Relaxed point defects in Ga2Ge3Zn3N8 (P-4)

Each is one defect in a periodic cell, named by the atoms that it adds and removes. Nearby atoms may have rearranged, and its site needn't be the most stable one. Unless it was free, the lattice is the bulk crystal's, which may come from another functional.

One N vacancy (Ga10Ge15N39Zn15, charge +3), relaxed in r2SCAN:
79
Lattice="0 4.5346 8.8111 9.0693 -4.5346 0 4.5346 9.0693 0" pbc="T T T"
Ga 6.779 -2.248 0.004
Ga 9.044 0.023 0.007
N 7.839 -1.057 1.092
N 3.305 -1.033 1.064
N 5.741 1.099 1.098
N 10.263 1.061 1.107
N 12.377 3.427 1.105
N 3.339 3.466 1.124
N 7.864 3.462 1.099
N 5.755 5.618 1.109
N 10.282 5.611 1.087
Ge 6.787 0.039 2.213
Zn 4.566 2.28 2.218
Zn 9.062 2.275 2.214
Ge 2.255 4.546 2.218
Ge 6.813 4.53 2.211
Ge 11.317 4.527 2.196
Zn 4.523 6.765 2.199
Zn 9.115 6.773 2.226
Zn 8.87 -2.086 2.392
Ge 7.019 8.86 2.445
N 5.676 -1.001 3.305
N 7.929 1.016 3.316
N 1.145 3.515 3.316
N 5.684 3.53 3.313
N 10.217 3.525 3.307
N 3.388 5.538 3.308
N 12.49 5.526 3.271
N 7.938 5.552 3.303
N 5.654 8.044 3.301
N 3.437 1.026 3.359
Ge 9.064 0.021 4.419
Zn 2.273 2.283 4.432
Zn 6.812 2.286 4.406
Zn 11.335 2.264 4.391
Ge 4.533 4.527 4.395
Ge 9.077 4.532 4.399
Zn 11.323 6.798 4.403
Ge 4.531 9.077 4.418
Zn 6.838 6.75 4.453
Ge 9.132 9.063 4.469
N 8.057 -1.149 5.493
N 10.088 1.142 5.504
N 5.572 1.166 5.528
N 3.532 3.397 5.503
N 8.067 3.401 5.504
N 5.545 5.671 5.49
N 10.087 5.676 5.495
N 3.523 7.928 5.487
N 8.069 7.926 5.504
N 5.56 10.199 5.489
Ge 4.534 2.283 6.614
Ge 9.071 2.267 6.575
Zn 2.274 4.531 6.578
Zn 6.804 4.532 6.599
Zn 11.341 4.557 6.565
Ge 4.568 6.82 6.568
Ge 9.072 6.792 6.609
Zn 11.311 9.047 6.58
Zn 6.823 9.069 6.608
Ge 4.524 11.301 6.566
N 7.989 1.235 7.716
N 5.606 3.343 7.719
N 10.117 3.327 7.721
N 3.46 5.748 7.694
N 7.988 5.744 7.707
N 5.614 7.863 7.706
N 10.147 7.855 7.714
N 3.463 10.266 7.711
N 7.993 10.292 7.718
N 5.609 12.386 7.692
Ga 2.461 7.045 8.603
Ga 13.342 8.856 8.573
Ga 4.567 4.573 8.8
Ga 6.813 6.816 8.806
Ga 11.297 6.752 8.799
Ga 4.581 9.094 8.806
Ga 9.061 9.066 8.807
Ga 6.789 11.322 8.803

One N vacancy (Ga10Ge15N39Zn15, charge -3), loosely relaxed in r2SCAN:
79
Lattice="0 4.5346 8.8111 9.0693 -4.5346 0 4.5346 9.0693 0" pbc="T T T"
Ga 6.816 -2.253 0.042
Ga 9.093 0.005 0.033
Ga 2.296 2.29 0.009
Ga 6.801 2.253 0.002
Ga 9.06 4.537 0
N 1.233 1.031 1.031
N 3.384 3.483 1.04
N 3.334 -1.09 1.098
N 5.757 1.044 1.093
N 10.276 1.09 1.074
N 7.848 3.464 1.095
N 12.391 3.459 1.082
N 5.759 5.615 1.087
N 10.272 5.604 1.105
N 7.921 -1.104 1.169
Ge 2.271 0.012 2.2
Ge 6.827 -0.003 2.241
Zn 9.065 2.224 2.207
Zn 4.512 2.281 2.181
Ge 6.79 4.53 2.208
Ge 11.333 4.515 2.213
Zn 4.525 6.79 2.198
Zn 9.073 6.798 2.218
Ge 2.136 4.409 2.326
Zn 9.284 -2.251 2.38
N 5.692 -1.04 3.318
N 3.43 0.982 3.296
N 7.879 1.047 3.323
N 5.677 3.519 3.311
N 10.19 3.51 3.305
N 7.925 5.536 3.312
N 12.446 5.52 3.306
N 3.421 5.558 3.293
N 5.687 8.056 3.303
Zn 2.053 2.313 4.151
Ge 9.24 -0.036 4.29
Zn 6.796 2.259 4.419
Ge 4.51 4.539 4.375
Ge 9.069 4.521 4.408
Zn 2.262 6.768 4.397
Zn 6.796 6.795 4.407
Zn 11.393 6.815 4.43
Ge 4.547 9.085 4.398
Ge 9.08 9.055 4.396
N 3.452 3.365 5.418
N 8.025 -1.097 5.547
N 5.522 1.145 5.506
N 8.05 3.4 5.515
N 5.546 5.654 5.499
N 10.081 5.67 5.497
N 3.536 7.924 5.492
N 8.07 7.911 5.497
N 5.552 10.202 5.523
N 10.089 1.205 5.572
Zn 6.801 0.019 6.608
Ge 4.487 2.277 6.563
Ge 9.077 2.285 6.632
Zn 2.246 4.538 6.579
Zn 6.794 4.53 6.603
Zn 11.348 4.529 6.601
Ge 4.542 6.795 6.592
Ge 9.076 6.79 6.611
Zn 6.809 9.073 6.583
Ge 4.516 11.362 6.573
N 7.976 1.238 7.736
N 5.596 3.31 7.704
N 10.15 3.35 7.734
N 3.47 5.73 7.696
N 7.99 5.727 7.714
N 5.647 7.838 7.684
N 10.124 7.869 7.719
N 3.468 10.282 7.696
N 7.988 10.284 7.707
N 5.61 12.387 7.704
Ga 9.065 -0.001 8.79
Ga 4.533 4.531 8.808
Ga 11.334 6.78 8.804
Ga 4.548 9.07 8.78
Ga 6.796 11.345 8.801

One N vacancy (Ga10Ge15N39Zn15, charge +1), loosely relaxed in r2SCAN:
79
Lattice="0 4.5346 8.8111 9.0693 -4.5346 0 4.5346 9.0693 0" pbc="T T T"
Ga 11.341 2.257 0.006
Ga 4.528 4.542 0.009
Ga 6.8 6.795 0.001
N 3.321 -1.073 1.093
N 7.877 -1.077 1.108
N 1.213 1.084 1.106
N 5.755 1.071 1.093
N 10.273 1.057 1.113
N 3.314 3.447 1.118
N 7.861 3.46 1.094
N 12.394 3.457 1.103
N 5.742 5.607 1.105
N 10.28 5.612 1.094
Zn 9.002 -2.342 2.123
Ge 6.8 0 2.209
Zn 4.553 2.264 2.2
Zn 9.071 2.276 2.2
Ge 2.234 4.505 2.25
Ge 6.807 4.532 2.209
Ge 11.328 4.531 2.203
Zn 4.528 6.792 2.207
Zn 9.065 6.8 2.202
Ge 6.802 9.057 2.206
N 5.674 -1.009 3.303
N 3.394 1.011 3.297
N 7.945 1 3.3
N 5.685 3.516 3.311
N 10.214 3.526 3.309
N 3.381 5.527 3.317
N 7.93 5.544 3.308
N 12.464 5.553 3.308
N 5.674 8.054 3.307
Ge 9.098 0.006 4.386
Zn 6.814 2.265 4.413
Ge 4.543 4.531 4.399
Ge 9.073 4.537 4.402
Zn 2.274 6.811 4.401
Zn 6.806 6.795 4.405
Zn 11.328 6.806 4.405
Ge 4.535 9.064 4.396
Ge 9.074 9.063 4.406
Zn 2.326 2.207 4.451
N 8.078 -1.135 5.475
N 5.546 1.142 5.495
N 10.098 1.138 5.492
N 3.513 3.391 5.488
N 8.067 3.39 5.496
N 5.541 5.673 5.496
N 10.082 5.68 5.496
N 3.531 7.934 5.496
N 8.057 7.929 5.499
N 5.545 10.236 5.471
Zn 6.799 0 6.599
Ge 4.536 2.261 6.603
Ge 9.071 2.263 6.595
Zn 2.273 4.537 6.611
Zn 6.803 4.534 6.592
Zn 11.338 4.535 6.594
Ge 4.535 6.802 6.596
Ge 9.07 6.8 6.598
Zn 6.799 9.065 6.602
Ge 4.535 11.343 6.603
N 7.996 1.206 7.705
N 5.61 3.327 7.706
N 10.15 3.318 7.704
N 3.463 5.746 7.712
N 7.993 5.742 7.708
N 5.602 7.864 7.712
N 10.149 7.854 7.709
N 3.462 10.28 7.705
N 7.99 10.277 7.707
N 5.612 12.394 7.712
Ga 6.799 2.262 8.799
Ga 4.536 4.536 8.81
Ga 9.076 4.537 8.796
Ga 2.275 6.804 8.803
Ga 6.806 6.806 8.804
Ga 9.072 9.067 8.806
Ga 13.598 9.059 8.803

One N vacancy (Ga10Ge15N39Zn15, charge -1), loosely relaxed in r2SCAN:
79
Lattice="0 4.5346 8.8111 9.0693 -4.5346 0 4.5346 9.0693 0" pbc="T T T"
Ga 9.066 -4.518 0.006
Ga 6.807 -2.248 0.019
Ga 9.102 -0.005 0.009
Ga 11.34 2.223 0.045
Ga 9.055 4.53 0.019
Ga 6.8 6.815 0.001
N 3.472 3.42 0.959
N 3.327 -1.062 1.096
N 7.891 -1.071 1.137
N 10.318 1 1.141
N 1.221 1.102 1.105
N 5.765 1.061 1.077
N 7.866 3.439 1.117
N 12.398 3.466 1.105
N 5.769 5.61 1.097
N 10.276 5.62 1.104
Ge 2.271 0.013 2.209
Ge 6.814 0.02 2.228
Zn 9.1 2.206 2.233
Zn 4.559 2.257 2.18
Ge 2.311 4.273 2.197
Ge 6.805 4.52 2.215
Ge 11.346 4.549 2.212
Zn 4.518 6.774 2.209
Zn 9.065 6.811 2.214
Zn 9.149 -2.176 2.265
N 5.666 -0.998 3.306
N 3.382 1.036 3.311
N 7.914 1.009 3.343
N 5.681 3.511 3.315
N 10.222 3.533 3.308
N 3.379 5.498 3.27
N 7.932 5.54 3.308
N 12.477 5.585 3.303
N 5.676 8.064 3.304
Zn 2.172 2.418 4.263
Ge 9.047 -0.166 4.417
Ge 4.53 0.018 4.401
Zn 6.81 2.253 4.422
Ge 4.523 4.534 4.379
Ge 9.072 4.527 4.405
Zn 2.249 6.745 4.378
Zn 6.809 6.802 4.398
Zn 11.325 6.819 4.429
Ge 4.534 9.086 4.394
N 10.046 1.129 5.493
N 5.523 1.152 5.515
N 3.482 3.394 5.463
N 8.057 3.397 5.503
N 5.548 5.664 5.477
N 10.073 5.671 5.503
N 3.527 7.922 5.475
N 8.072 7.928 5.493
N 5.538 10.283 5.451
N 12.451 7.933 5.635
Zn 6.806 9.11 6.543
Ge 4.502 2.279 6.589
Ge 9.07 2.257 6.592
Zn 2.233 4.543 6.578
Zn 6.8 4.533 6.592
Zn 11.343 4.527 6.596
Ge 4.548 6.798 6.574
Ge 9.072 6.799 6.612
Ge 4.491 11.361 6.611
Zn 11.279 9.099 6.679
N 5.671 7.853 7.641
N 7.986 1.235 7.736
N 5.602 3.324 7.703
N 10.154 3.316 7.704
N 3.473 5.724 7.672
N 8.001 5.724 7.712
N 3.469 10.264 7.718
N 7.984 10.283 7.713
N 5.601 12.4 7.722
N 10.118 7.832 7.768
Ga 4.538 4.54 8.801
Ga 2.306 6.799 8.78
Ga 6.818 6.8 8.797
Ga 4.604 9.072 8.752

One N vacancy (Ga10Ge15N39Zn15, charge +2, atomic moments summing to 0.6 μB), loosely relaxed in r2SCAN:
79
Lattice="0 4.5346 8.8111 9.0693 -4.5346 0 4.5346 9.0693 0" pbc="T T T"
Ga 6.787 -2.258 0.003
Ga 9.057 0.018 0.005
Ga 6.805 6.788 -0.001
N 3.316 -1.051 1.08
N 7.854 -1.069 1.093
N 5.749 1.084 1.096
N 10.274 1.068 1.106
N 12.382 3.44 1.109
N 3.338 3.463 1.123
N 7.864 3.461 1.1
N 5.749 5.615 1.107
N 10.276 5.615 1.094
Ge 6.795 0.022 2.213
Zn 4.565 2.274 2.223
Zn 9.066 2.273 2.213
Ge 2.265 4.545 2.217
Ge 6.81 4.532 2.211
Ge 11.318 4.534 2.203
Zn 4.536 6.786 2.215
Zn 9.08 6.798 2.221
Zn 8.939 -2.148 2.336
Ge 6.864 9.052 2.26
N 5.676 -1.008 3.303
N 3.417 1.032 3.328
N 7.932 1.01 3.314
N 1.148 3.515 3.312
N 5.688 3.53 3.317
N 10.215 3.527 3.311
N 3.393 5.542 3.313
N 12.481 5.535 3.283
N 7.931 5.553 3.308
N 5.673 8.071 3.295
Ge 9.066 0.009 4.414
Zn 2.28 2.274 4.423
Zn 6.81 2.274 4.408
Zn 11.337 2.267 4.399
Ge 4.537 4.531 4.401
Ge 9.072 4.536 4.402
Zn 6.822 6.792 4.415
Zn 11.326 6.8 4.404
Ge 4.539 9.073 4.415
Ge 9.089 9.062 4.423
N 8.059 -1.149 5.496
N 5.557 1.147 5.505
N 10.089 1.137 5.503
N 3.534 3.395 5.503
N 8.068 3.396 5.506
N 5.546 5.683 5.491
N 10.088 5.671 5.501
N 3.523 7.931 5.495
N 8.063 7.925 5.498
N 5.556 10.207 5.497
Ge 4.537 2.271 6.604
Ge 9.075 2.264 6.583
Zn 2.278 4.526 6.584
Zn 6.803 4.538 6.594
Zn 11.342 4.542 6.588
Ge 4.551 6.818 6.588
Ge 9.072 6.799 6.602
Zn 6.817 9.067 6.605
Zn 11.318 9.051 6.581
Ge 4.527 11.313 6.582
N 7.993 1.22 7.714
N 5.616 3.33 7.709
N 10.132 3.309 7.733
N 3.463 5.735 7.706
N 7.994 5.742 7.706
N 5.615 7.861 7.711
N 10.148 7.857 7.712
N 3.462 10.27 7.713
N 7.998 10.284 7.713
N 5.617 12.387 7.704
Ga 2.381 6.915 8.721
Ga 13.443 8.928 8.666
Ga 4.562 4.544 8.806
Ga 6.813 6.809 8.809
Ga 11.315 6.771 8.799
Ga 4.563 9.081 8.807
Ga 9.066 9.066 8.808

One Zn vacancy (Ga10Ge15N40Zn14, charge -1, atomic moments summing to 0.7 μB), loosely relaxed in r2SCAN:
79
Lattice="0 4.5346 8.8111 9.0693 -4.5346 0 4.5346 9.0693 0" pbc="T T T"
Ga 6.83 -2.281 0.038
Ga 0.013 0.023 0.038
Ga 4.53 -0.007 0.006
Ga 9.078 -0.011 0.011
Ga 2.24 2.252 0.031
Ga 9.075 4.534 0.002
Ga 6.805 6.808 0.003
N 7.801 -0.991 1.048
N 1.258 1.021 1.061
N 5.73 1.087 1.106
N 10.28 1.085 1.089
N 12.394 3.449 1.095
N 3.325 3.468 1.09
N 7.855 3.458 1.095
N 5.746 5.607 1.097
N 10.285 5.591 1.106
N 7.885 7.966 1.115
Ge 2.255 0.003 2.193
Ge 6.798 0.003 2.223
Zn 4.516 2.272 2.21
Zn 9.062 2.261 2.205
Ge 2.266 4.544 2.197
Ge 6.801 4.533 2.209
Ge 11.361 4.532 2.227
Zn 4.545 6.813 2.209
Zn 9.088 6.785 2.22
N 5.677 -1.011 3.322
N 3.391 1.005 3.311
N 7.921 1.018 3.317
N 5.672 3.523 3.312
N 10.194 3.503 3.302
N 7.928 5.533 3.317
N 12.425 5.506 3.336
N 3.404 5.557 3.306
N 5.69 8.05 3.316
N 1.197 3.589 3.35
Ge 4.531 -0.001 4.403
Ge 9.068 -0.002 4.396
Zn 2.224 2.26 4.358
Zn 6.802 2.27 4.413
Ge 4.529 4.537 4.404
Ge 9.079 4.525 4.406
Zn 2.267 6.807 4.413
Zn 6.804 6.798 4.407
Zn 11.382 6.792 4.367
Ge 4.522 9.086 4.367
N 8.059 -1.136 5.502
N 5.541 1.142 5.501
N 10.078 1.146 5.509
N 3.511 3.385 5.494
N 8.061 3.391 5.508
N 5.547 5.667 5.503
N 10.081 5.68 5.495
N 3.538 7.921 5.501
N 8.06 7.926 5.502
N 5.542 10.207 5.491
Zn 6.807 0.002 6.602
Ge 4.531 2.262 6.604
Ge 9.071 2.265 6.614
Zn 2.261 4.535 6.615
Zn 6.805 4.53 6.608
Zn 11.343 4.528 6.586
Ge 4.533 6.799 6.601
Ge 9.073 6.798 6.597
Zn 6.795 9.072 6.589
Ge 4.539 11.337 6.592
N 7.993 1.206 7.718
N 5.616 3.314 7.718
N 10.153 3.327 7.71
N 3.465 5.744 7.714
N 7.993 5.75 7.71
N 5.613 7.86 7.707
N 10.145 7.859 7.708
N 3.459 10.278 7.703
N 7.991 10.273 7.711
N 5.605 12.385 7.713
Ga 6.797 6.799 8.81
Ga 11.344 6.805 8.805
Ga 4.534 9.071 8.804

One Ga vacancy (Ga9Ge15N40Zn15, charge -3), relaxed in r2SCAN:
79
Lattice="0 4.5346 8.8111 9.0693 -4.5346 0 4.5346 9.0693 0" pbc="T T T"
Ga 4.502 0.014 0.002
Ga 9.061 -0.028 0.001
Ga 2.234 2.255 0.016
Ga 6.796 2.269 0.002
Ga 11.365 2.274 0.013
N 3.325 -1.068 1.107
N 7.839 -1.073 1.11
N 10.255 1.043 1.09
N 5.734 1.086 1.107
N 3.346 3.489 1.089
N 7.865 3.451 1.1
N 5.765 5.607 1.096
N 10.272 5.609 1.107
N 1.289 1.188 1.188
N 12.315 3.347 1.173
Zn 9.065 -2.315 2.173
Ge 2.24 0.046 2.178
Ge 6.796 -0.001 2.214
Zn 4.506 2.273 2.22
Zn 9.087 2.258 2.216
Ge 2.265 4.532 2.208
Ge 6.806 4.538 2.203
Ge 11.36 4.485 2.165
Zn 4.537 6.845 2.155
Zn 9.067 6.807 2.187
N 5.676 -1.016 3.316
N 3.415 0.997 3.337
N 7.92 1.01 3.317
N 1.136 3.536 3.324
N 5.688 3.523 3.311
N 10.186 3.537 3.323
N 3.402 5.533 3.313
N 12.437 5.528 3.305
N 7.924 5.557 3.301
N 5.692 8.054 3.301
Ge 9.071 0.001 4.424
Zn 2.261 2.262 4.406
Zn 6.808 2.264 4.434
Zn 11.325 2.263 4.385
Ge 4.533 4.53 4.404
Ge 9.062 4.543 4.401
Zn 6.799 6.812 4.393
Zn 11.35 6.792 4.4
Ge 4.53 9.059 4.369
Ge 9.076 9.068 4.419
N 8.063 -1.161 5.489
N 5.545 1.132 5.509
N 10.065 1.171 5.493
N 3.537 3.393 5.497
N 8.053 3.427 5.488
N 5.546 5.683 5.496
N 10.074 5.685 5.498
N 3.522 7.92 5.483
N 8.06 7.917 5.507
N 5.529 10.181 5.464
Ge 9.019 2.248 6.634
Ge 4.536 2.266 6.611
Zn 2.213 4.54 6.636
Zn 6.787 4.517 6.605
Zn 11.338 4.53 6.596
Ge 4.528 6.808 6.595
Ge 9.069 6.794 6.61
Zn 6.799 9.096 6.588
Ge 4.578 11.355 6.62
Zn 11.395 9.057 6.652
N 7.884 1.294 7.628
N 5.718 12.306 7.613
N 10.142 3.335 7.695
N 5.575 3.352 7.729
N 7.98 5.739 7.716
N 3.454 5.768 7.703
N 10.144 7.837 7.709
N 5.615 7.864 7.705
N 3.459 10.269 7.69
N 8.021 10.251 7.72
Ga 6.817 2.243 8.794
Ga 4.538 9.094 8.806
Ga 9.097 9.062 8.81
Ga 6.786 11.367 8.787

One Ga vacancy (Ga9Ge15N40Zn15, charge -2, atomic moments summing to 0.7 μB), relaxed in r2SCAN:
79
Lattice="0 4.5346 8.8111 9.0693 -4.5346 0 4.5346 9.0693 0" pbc="T T T"
Ga 6.797 -2.275 0.007
Ga 4.509 0.01 0
Ga 9.06 -0.015 0
Ga 6.796 2.271 0
Ga 11.37 2.277 0.016
Ga 9.095 4.521 0.003
N 3.319 -1.074 1.096
N 7.844 -1.072 1.11
N 10.258 1.047 1.09
N 5.735 1.081 1.103
N 7.866 3.448 1.1
N 3.339 3.478 1.093
N 5.759 5.601 1.098
N 10.272 5.607 1.11
N 1.305 1.226 1.21
N 12.322 3.358 1.176
Zn 9.05 -2.292 2.201
Ge 2.249 0.005 2.191
Ge 6.794 0.003 2.214
Zn 4.518 2.272 2.215
Zn 9.086 2.259 2.215
Ge 2.265 4.536 2.207
Ge 6.806 4.533 2.202
Ge 11.355 4.484 2.174
Zn 4.532 6.833 2.157
Zn 9.063 6.803 2.191
N 5.671 -1.014 3.312
N 3.402 1.006 3.324
N 7.924 1.006 3.316
N 1.141 3.527 3.321
N 5.686 3.519 3.309
N 10.183 3.536 3.326
N 3.401 5.53 3.313
N 12.438 5.533 3.306
N 7.92 5.554 3.303
N 5.682 8.049 3.302
Ge 9.068 -0.005 4.421
Zn 2.261 2.262 4.422
Zn 6.806 2.264 4.42
Zn 11.328 2.264 4.38
Ge 4.534 4.527 4.402
Ge 9.06 4.544 4.402
Zn 6.798 6.808 4.397
Zn 11.343 6.794 4.402
Ge 4.525 9.061 4.376
Ge 9.073 9.064 4.416
N 8.062 -1.162 5.495
N 5.555 1.129 5.513
N 10.071 1.161 5.489
N 3.543 3.387 5.496
N 8.045 3.421 5.491
N 5.542 5.681 5.494
N 10.071 5.685 5.499
N 3.518 7.919 5.484
N 8.057 7.922 5.505
N 5.526 10.183 5.47
Ge 4.531 2.261 6.615
Ge 9.048 2.267 6.604
Zn 2.224 4.531 6.629
Zn 6.786 4.53 6.601
Zn 11.341 4.539 6.59
Ge 4.53 6.808 6.591
Ge 9.068 6.799 6.609
Zn 6.796 9.092 6.591
Ge 4.578 11.354 6.627
Zn 11.392 9.044 6.65
N 7.873 1.317 7.615
N 5.719 12.314 7.62
N 5.585 3.346 7.722
N 10.14 3.336 7.695
N 7.982 5.742 7.714
N 3.456 5.759 7.699
N 10.15 7.839 7.709
N 5.612 7.861 7.705
N 8.022 10.247 7.722
N 3.459 10.269 7.694
Ga 2.259 6.811 8.796
Ga 4.538 9.09 8.803
Ga 6.78 11.35 8.783

One Ge vacancy (Ga10Ge14N40Zn15, charge -4), relaxed in r2SCAN:
79
Lattice="0 4.5346 8.8111 9.0693 -4.5346 0 4.5346 9.0693 0" pbc="T T T"
Ga 6.793 -2.279 0.024
Ga 4.556 -0.01 0.001
Ga 6.804 6.824 0.002
Ga 4.535 9.087 0.056
N 3.384 -1.078 1.072
N 7.852 -1.054 1.085
N 1.242 1.092 1.103
N 5.759 1.076 1.111
N 10.276 1.078 1.09
N 7.857 3.447 1.093
N 3.329 3.466 1.083
N 12.359 3.474 1.093
N 5.751 5.585 1.067
N 10.231 5.591 1.058
Ge 6.801 -0.019 2.222
Zn 4.525 2.269 2.202
Zn 9.074 2.267 2.213
Ge 2.27 4.534 2.201
Ge 6.807 4.55 2.198
Ge 11.358 4.591 2.242
Zn 9.072 6.795 2.213
Zn 4.54 6.878 2.245
Ge 6.782 9.013 2.232
Zn 9.077 -2.342 2.271
N 12.361 5.663 3.212
N 5.767 7.953 3.208
N 5.66 -0.993 3.331
N 3.4 1.029 3.294
N 7.926 1.004 3.315
N 1.14 3.542 3.296
N 5.686 3.527 3.302
N 10.207 3.504 3.295
N 3.403 5.534 3.283
N 7.948 5.515 3.321
Ge 4.508 0.015 4.401
Ge 9.064 -0.023 4.419
Zn 2.212 2.229 4.418
Zn 6.802 2.267 4.408
Ge 9.097 4.515 4.401
Ge 4.547 4.56 4.4
Zn 11.38 6.749 4.407
Zn 2.325 6.833 4.414
Zn 6.763 6.855 4.381
N 8.044 -1.129 5.526
N 10.069 1.125 5.497
N 5.539 1.15 5.504
N 3.544 3.416 5.487
N 8.07 3.38 5.505
N 5.565 5.671 5.504
N 10.07 5.666 5.516
N 8.063 7.933 5.51
N 3.422 7.836 5.584
N 5.638 10.314 5.594
Zn 11.424 4.535 6.548
Zn 6.714 9.075 6.536
Zn 6.803 0.001 6.608
Ge 4.518 2.276 6.602
Ge 9.087 2.258 6.612
Zn 2.273 4.532 6.621
Zn 6.801 4.537 6.587
Ge 4.483 6.826 6.561
Ge 9.065 6.8 6.587
Ge 4.596 11.326 6.589
N 7.989 1.216 7.725
N 5.634 3.319 7.698
N 10.131 3.325 7.731
N 3.49 5.705 7.747
N 7.993 5.747 7.708
N 5.608 7.828 7.715
N 10.133 7.852 7.705
N 3.462 10.308 7.726
N 7.995 10.282 7.709
N 5.598 12.451 7.772
Ga 9.065 4.529 8.81
Ga 2.283 6.786 8.794
Ga 6.79 6.8 8.802
Ga 11.347 6.815 8.808
Ga 4.542 9.071 8.772
Ga 9.051 9.073 8.79

One Ge vacancy (Ga10Ge14N40Zn15, charge -3, atomic moments summing to 0.7 μB), loosely relaxed in r2SCAN:
79
Lattice="0 4.5346 8.8111 9.0693 -4.5346 0 4.5346 9.0693 0" pbc="T T T"
Ga 6.798 -2.275 0.009
Ga 9.066 -0.003 0.001
Ga 11.34 2.277 0.003
Ga 6.805 6.816 0.008
Ga 4.539 9.083 0.043
N 3.382 -1.08 1.067
N 7.851 -1.061 1.089
N 1.242 1.084 1.096
N 5.758 1.074 1.11
N 10.274 1.078 1.097
N 7.859 3.449 1.1
N 3.326 3.463 1.086
N 12.371 3.469 1.094
N 5.75 5.582 1.067
N 10.249 5.6 1.073
Zn 9.096 -2.312 2.232
Ge 6.801 -0.013 2.221
Zn 4.527 2.268 2.203
Zn 9.074 2.269 2.22
Ge 2.273 4.536 2.203
Ge 6.804 4.548 2.204
Ge 11.354 4.56 2.232
Zn 9.064 6.797 2.214
Zn 4.546 6.855 2.238
Ge 6.784 9.01 2.223
N 12.352 5.709 3.183
N 5.759 7.954 3.201
N 5.665 -1.002 3.327
N 3.398 1.018 3.291
N 7.926 1.004 3.318
N 1.14 3.539 3.297
N 5.682 3.525 3.305
N 10.214 3.51 3.306
N 3.4 5.537 3.288
N 7.944 5.519 3.322
Ge 9.07 -0.012 4.417
Zn 2.227 2.237 4.397
Zn 6.801 2.269 4.409
Ge 9.091 4.52 4.406
Ge 4.543 4.557 4.402
Zn 2.338 6.839 4.426
Zn 6.755 6.849 4.382
Zn 11.36 6.766 4.424
Ge 9.044 9.077 4.399
N 8.047 -1.13 5.519
N 5.538 1.145 5.499
N 10.076 1.131 5.498
N 3.532 3.404 5.485
N 8.069 3.381 5.505
N 5.558 5.669 5.506
N 10.071 5.668 5.518
N 8.06 7.927 5.506
N 3.439 7.865 5.583
N 5.655 10.326 5.611
Zn 6.727 9.049 6.549
Zn 6.799 0.002 6.608
Ge 4.521 2.273 6.596
Ge 9.089 2.261 6.611
Zn 2.278 4.539 6.619
Zn 6.8 4.539 6.586
Zn 11.407 4.527 6.562
Ge 4.482 6.827 6.561
Ge 9.063 6.8 6.594
Ge 4.56 11.342 6.609
N 7.993 1.21 7.72
N 5.63 3.315 7.695
N 10.129 3.325 7.735
N 3.489 5.708 7.743
N 7.992 5.745 7.713
N 5.607 7.829 7.716
N 10.134 7.856 7.709
N 3.456 10.304 7.73
N 7.987 10.274 7.7
N 5.606 12.434 7.757
Ga 4.557 4.526 8.808
Ga 2.286 6.788 8.792
Ga 6.792 6.802 8.806
Ga 4.539 9.065 8.779
Ga 9.053 9.07 8.8

One interstitial N atom (Ga10Ge15N41Zn15, charge +1, atomic moments summing to 1.5 μB), loosely relaxed in r2SCAN:
81
Lattice="0 4.5346 8.8111 9.0693 -4.5346 0 4.5346 9.0693 0" pbc="T T T"
N 1.248 0.997 1.013
N 3.353 -1.106 1.078
N 7.882 -1.083 1.095
N 5.763 1.053 1.092
N 10.292 1.134 1.052
N 12.406 3.447 1.062
N 3.344 3.468 1.088
N 7.863 3.459 1.075
N 5.758 5.61 1.068
N 10.288 5.584 1.082
Zn 8.903 -2.526 1.986
Ge 2.408 4.713 2.086
Ge 2.301 -0.029 2.18
Ge 6.81 -0.018 2.206
Zn 4.56 2.258 2.201
Zn 9.057 2.276 2.184
Ge 6.812 4.538 2.182
Ge 11.312 4.474 2.185
Zn 4.592 6.84 2.167
Zn 9.089 6.776 2.193
N 5.723 -1.061 3.298
N 3.48 0.934 3.273
N 7.893 1.055 3.298
N 1.168 2.653 3.26
N 5.676 3.539 3.283
N 10.193 3.49 3.302
N 1.19 3.959 3.347
N 7.937 5.534 3.292
N 12.432 5.46 3.301
N 3.451 5.619 3.301
N 5.707 8.061 3.296
Zn 6.775 2.313 4.405
Zn 11.339 2.282 4.413
Ge 4.551 4.544 4.382
Ge 9.072 4.528 4.393
Zn 6.817 6.787 4.387
Zn 11.37 6.762 4.384
Ge 4.544 9.031 4.393
Ge 9.128 9.009 4.393
Ge 8.955 0.169 4.522
Zn 2.468 1.993 4.584
N 8.079 -1.153 5.478
N 5.561 1.134 5.479
N 3.539 3.385 5.477
N 8.059 3.402 5.5
N 5.553 5.671 5.488
N 10.095 5.661 5.483
N 3.533 7.911 5.499
N 8.081 7.9 5.482
N 5.548 10.129 5.537
N 10.082 1.202 5.55
Zn 6.799 0.001 6.595
Ge 4.563 2.259 6.594
Ge 9.066 2.32 6.639
Zn 2.285 4.533 6.586
Zn 6.803 4.543 6.594
Zn 11.351 4.531 6.583
Ge 4.545 6.789 6.592
Ge 9.083 6.778 6.585
Zn 6.838 9.006 6.622
Ge 4.563 11.315 6.576
N 7.998 1.211 7.703
N 5.623 3.322 7.7
N 10.165 3.349 7.73
N 3.473 5.737 7.703
N 8.007 5.735 7.707
N 5.625 7.829 7.708
N 10.148 7.863 7.674
N 3.473 10.277 7.684
N 8.011 10.268 7.684
N 5.637 12.37 7.667
Ga 11.356 6.829 8.741
Ga 4.549 13.561 8.745
Ga 6.793 2.257 8.797
Ga 4.546 4.526 8.803
Ga 9.086 4.545 8.81
Ga 2.282 6.797 8.797
Ga 6.814 6.783 8.808
Ga 4.569 9.067 8.766
Ga 9.076 9.06 8.788
Ga 6.826 11.325 8.782
